Relaxed structures: Pmc21 AlGaN2(010) [wurtzite (10-10)] on C2/c BiVO4(110)

4 cells of AlGaN2(010) on 2 of BiVO4(110), with [001] along [001]; the film is strained by +0.6% and +0.4% in the plane and −0.2% along its normal. The learned potential PET-MAD placed the film on the substrate, for up to three pairs of terminations. DFT then relaxed up to 6 Å on each side of the interface, with the rest of the substrate held and the rest of the film rigid, and the same atoms of each slab alone.

The interface (32 Al, 16 Bi, 32 Ga, 64 N, 64 O and 16 V atoms), relaxed in r2SCAN+rVV10:
224
Lattice="5.1104 0 0 0.0016 12.6461 0 0 0 53.76" pbc="T T F"
O 2.999 3.998 7.188
O 0.445 10.321 7.188
Bi 1.324 2.122 7.421
Bi 3.88 8.445 7.421
O 4.467 6.286 7.601
O 1.913 12.609 7.601
O 4.568 1.022 8.064
O 2.014 7.345 8.064
V 3.949 4.812 8.264
V 1.394 11.135 8.264
O 0.271 3.776 8.559
O 2.827 10.099 8.559
O 2.407 2.218 9.273
O 4.963 8.541 9.273
V 3.817 1.169 9.564
V 1.262 7.492 9.564
O 3.133 5.037 9.802
O 0.578 11.36 9.802
O 0.594 6.094 10.331
O 3.15 12.417 10.331
O 5.006 1.76 10.598
O 2.451 8.083 10.598
Bi 1.328 3.891 10.659
Bi 3.884 10.214 10.659
Bi 1.304 0.146 11.909
Bi 3.86 6.469 11.909
O 2.586 2.226 12.024
O 0.032 8.549 12.024
O 4.549 4.168 12.252
O 1.995 10.491 12.252
O 1.994 5.145 12.684
O 4.55 11.468 12.684
V 3.836 2.811 13.041
V 1.282 9.134 13.041
O 0.003 1.681 13.332
O 2.559 8.004 13.332
O 2.558 0.281 13.928
O 0.004 6.604 13.928
V 1.281 5.473 14.219
V 3.837 11.796 14.219
O 3.123 3.14 14.576
O 0.569 9.463 14.576
O 0.568 4.116 15.008
O 3.124 10.439 15.008
O 2.558 6.018 15.251
O 0.004 12.341 15.251
Bi 1.28 1.78 15.383
Bi 3.836 8.103 15.383
Bi 3.835 4.433 16.557
Bi 1.281 10.756 16.557
O 2.557 0.195 16.689
O 0.003 6.518 16.689
O 4.548 2.097 16.932
O 1.993 8.42 16.932
O 1.992 3.074 17.364
O 4.548 9.397 17.364
V 3.834 0.74 17.721
V 1.28 7.063 17.721
O 2.557 5.932 18.012
O 0.003 12.255 18.012
O 0.002 4.533 18.608
O 2.558 10.856 18.608
V 1.279 3.402 18.899
V 3.835 9.725 18.899
O 3.121 1.069 19.256
O 0.567 7.392 19.256
O 3.174 8.355 19.651
O 0.584 2.095 19.77
O 2.572 3.973 19.883
O 0.022 10.286 19.916
Bi 3.777 6.018 20.039
Bi 1.225 12.253 19.992
O 2.61 10.641 21.235
Bi 3.787 2.425 21.309
Bi 1.311 8.658 21.33
O 2 6.328 21.528
O 4.455 12.621 21.453
O 4.857 4.434 21.572
V 3.892 11.215 22.244
O 4.745 7.361 22.263
V 1.156 5.084 22.411
O 2.264 3.824 22.504
O 0.137 10.212 22.68
O 1.243 1.308 22.824
O 2.555 8.737 23.378
O 3.844 1.878 23.565
O 3.106 11.648 23.67
V 3.989 7.766 23.767
V 0.247 1.321 24.104
O 0.93 5.321 24.089
O 3.534 6.352 24.42
Bi 1.696 10.387 24.749
Bi 2.565 3.973 24.908
O 4.996 8.63 24.955
O 0.265 12.446 25.037
O 0.631 2.675 25.233
Ga 4.588 8.821 26.802
N 2.693 8.871 26.81
N 2.769 11.938 26.828
Ga 4.652 12.05 26.791
Ga 4.79 2.519 26.941
N 2.884 2.57 26.903
N 2.756 5.551 26.893
Ga 4.615 5.66 27.051
Al 2.219 0.902 27.587
Al 2.148 7.252 27.558
N 0.267 10.416 27.632
N 0.322 0.924 27.745
N 0.251 7.253 27.686
Al 2.189 10.417 27.721
N 0.334 4.115 27.794
Al 2.226 4.051 27.849
N 2.848 0.92 29.436
N 2.819 7.245 29.405
Al 4.743 0.912 29.497
Al 4.716 7.268 29.497
N 2.836 10.404 29.49
Al 4.731 10.418 29.457
N 2.864 4.082 29.579
Al 4.746 4.083 29.576
N 0.211 8.837 30.339
N 0.228 2.491 30.37
Ga 2.192 2.464 30.405
N 0.214 5.691 30.363
Ga 2.182 5.698 30.398
Ga 2.182 8.82 30.377
N 0.22 11.979 30.352
Ga 2.189 11.997 30.38
N 2.767 2.509 32.249
Ga 4.735 2.505 32.217
N 2.768 5.67 32.249
Ga 4.736 5.667 32.217
N 2.768 8.832 32.249
Ga 4.736 8.828 32.217
N 2.769 11.993 32.249
Ga 4.737 11.99 32.217
N 0.281 0.919 33.147
Al 2.178 0.927 33.112
N 0.281 4.081 33.147
Al 2.178 4.088 33.112
N 0.281 7.243 33.147
Al 2.179 7.25 33.112
N 0.282 10.404 33.147
Al 2.179 10.411 33.112
N 2.837 0.92 34.879
Al 4.735 0.927 34.915
N 2.837 4.082 34.879
Al 4.736 4.088 34.915
N 2.838 7.243 34.879
Al 4.736 7.25 34.915
N 2.838 10.405 34.879
Al 4.737 10.411 34.915
N 0.214 2.509 35.778
Ga 2.182 2.506 35.81
N 0.214 5.671 35.778
Ga 2.182 5.667 35.81
N 0.215 8.832 35.778
Ga 2.183 8.829 35.81
N 0.215 11.994 35.778
Ga 2.183 11.99 35.81
Ga 4.735 2.505 37.639
Ga 4.736 5.667 37.639
Ga 4.736 8.828 37.639
Ga 4.737 11.99 37.639
N 2.767 2.509 37.671
N 2.768 5.67 37.671
N 2.768 8.832 37.671
N 2.769 11.993 37.671
Al 2.178 0.927 38.534
Al 2.178 4.088 38.534
Al 2.179 7.25 38.534
Al 2.179 10.411 38.534
N 0.281 0.919 38.569
N 0.281 4.081 38.569
N 0.281 7.243 38.569
N 0.282 10.404 38.569
N 2.837 0.92 40.3
Al 4.735 0.927 40.337
N 2.837 4.082 40.3
Al 4.736 4.088 40.337
N 2.838 7.243 40.3
Al 4.736 7.25 40.337
N 2.838 10.405 40.3
Al 4.737 10.411 40.337
N 0.214 2.509 41.2
Ga 2.182 2.506 41.232
N 0.214 5.671 41.2
Ga 2.182 5.667 41.232
N 0.215 8.832 41.2
Ga 2.183 8.829 41.232
N 0.215 11.994 41.2
Ga 2.183 11.99 41.232
N 2.777 2.505 43.091
Ga 4.753 2.507 43.069
N 2.778 5.667 43.091
Ga 4.753 5.668 43.069
N 2.778 8.828 43.091
Ga 4.754 8.83 43.069
N 2.779 11.99 43.091
Ga 4.754 11.991 43.069
Al 2.169 0.925 43.905
Al 2.169 4.086 43.905
Al 2.169 7.248 43.905
Al 2.17 10.409 43.905
N 0.28 0.926 43.985
N 0.28 4.088 43.985
N 0.281 7.249 43.985
N 0.281 10.411 43.985
N 2.853 0.925 45.727
N 2.853 4.086 45.727
N 2.853 7.248 45.727
N 2.854 10.409 45.727
Al 4.749 0.925 45.827
Al 4.749 4.086 45.827
Al 4.75 7.248 45.827
Al 4.75 10.409 45.827
Ga 2.012 2.505 46.366
Ga 2.012 5.667 46.366
Ga 2.012 8.828 46.366
Ga 2.013 11.99 46.366
N 0.213 2.505 46.572
N 0.214 5.667 46.572
N 0.214 8.828 46.572
N 0.215 11.99 46.572

The strained slab of Pmc21 AlGaN2(010) [wurtzite (10-10)] alone (32 Al, 32 Ga and 64 N atoms), relaxed in r2SCAN+rVV10:
128
Lattice="5.1104 0 0 0.0016 12.6461 0 0 0 33.6" pbc="T T F"
N 2.781 2.51 6.953
N 2.782 5.671 6.953
N 2.782 8.832 6.953
N 2.783 11.994 6.953
Ga 4.579 2.509 7.146
Ga 4.579 5.671 7.146
Ga 4.58 8.832 7.146
Ga 4.58 11.994 7.146
Al 2.203 0.929 7.691
Al 2.204 4.09 7.691
Al 2.204 7.252 7.691
Al 2.204 10.413 7.691
N 0.304 0.928 7.795
N 0.304 4.09 7.795
N 0.305 7.251 7.795
N 0.305 10.413 7.795
N 2.836 0.929 9.543
N 2.836 4.09 9.543
N 2.837 7.252 9.543
N 2.837 10.414 9.543
Al 4.725 0.928 9.612
Al 4.726 4.09 9.612
Al 4.726 7.251 9.612
Al 4.726 10.413 9.612
N 0.219 2.509 10.435
N 0.219 5.67 10.435
N 0.22 8.832 10.435
N 0.22 11.993 10.435
Ga 2.193 2.51 10.453
Ga 2.194 5.671 10.453
Ga 2.194 8.833 10.453
Ga 2.195 11.995 10.453
N 2.766 2.513 12.326
Ga 4.734 2.509 12.293
N 2.766 5.675 12.326
Ga 4.734 5.671 12.293
N 2.767 8.836 12.326
Ga 4.735 8.832 12.293
N 2.767 11.998 12.326
Ga 4.735 11.994 12.293
N 0.279 0.924 13.223
Al 2.177 0.931 13.188
N 0.28 4.085 13.223
Al 2.177 4.092 13.188
N 0.28 7.247 13.223
Al 2.177 7.254 13.188
N 0.28 10.408 13.223
Al 2.178 10.415 13.188
N 2.836 0.924 14.955
Al 4.734 0.931 14.992
N 2.836 4.086 14.955
Al 4.734 4.093 14.992
N 2.837 7.247 14.955
Al 4.735 7.254 14.992
N 2.837 10.409 14.955
Al 4.735 10.416 14.992
N 0.212 2.513 15.854
Ga 2.18 2.51 15.887
N 0.213 5.675 15.854
Ga 2.181 5.671 15.887
N 0.213 8.836 15.854
Ga 2.181 8.833 15.887
N 0.214 11.998 15.854
Ga 2.182 11.994 15.887
N 2.766 2.513 17.748
Ga 4.734 2.509 17.715
N 2.766 5.675 17.748
Ga 4.734 5.671 17.715
N 2.767 8.836 17.748
Ga 4.735 8.832 17.715
N 2.767 11.998 17.748
Ga 4.735 11.994 17.715
N 0.279 0.924 18.645
Al 2.177 0.931 18.61
N 0.28 4.085 18.645
Al 2.177 4.092 18.61
N 0.28 7.247 18.645
Al 2.177 7.254 18.61
N 0.28 10.408 18.645
Al 2.178 10.415 18.61
N 2.836 0.924 20.377
Al 4.734 0.931 20.413
N 2.836 4.086 20.377
Al 4.734 4.093 20.413
N 2.837 7.247 20.377
Al 4.735 7.254 20.413
N 2.837 10.409 20.377
Al 4.735 10.416 20.413
N 0.212 2.513 21.276
Ga 2.18 2.51 21.309
N 0.213 5.675 21.276
Ga 2.181 5.671 21.309
N 0.213 8.836 21.276
Ga 2.181 8.833 21.309
N 0.214 11.998 21.276
Ga 2.182 11.994 21.309
Ga 4.751 2.511 23.145
Ga 4.752 5.672 23.145
Ga 4.752 8.834 23.145
Ga 4.753 11.995 23.145
N 2.776 2.509 23.168
N 2.776 5.671 23.168
N 2.777 8.832 23.168
N 2.777 11.994 23.168
Al 2.167 0.929 23.982
Al 2.168 4.09 23.982
Al 2.168 7.252 23.982
Al 2.168 10.413 23.982
N 0.279 0.93 24.061
N 0.279 4.092 24.061
N 0.279 7.253 24.061
N 0.28 10.415 24.061
N 2.851 0.929 25.803
N 2.852 4.09 25.803
N 2.852 7.252 25.803
N 2.853 10.413 25.803
Al 4.747 0.929 25.903
Al 4.748 4.09 25.903
Al 4.748 7.252 25.903
Al 4.748 10.413 25.903
Ga 2.01 2.509 26.443
Ga 2.011 5.671 26.443
Ga 2.011 8.832 26.443
Ga 2.011 11.994 26.443
N 0.212 2.509 26.648
N 0.213 5.671 26.648
N 0.213 8.832 26.648
N 0.213 11.994 26.648
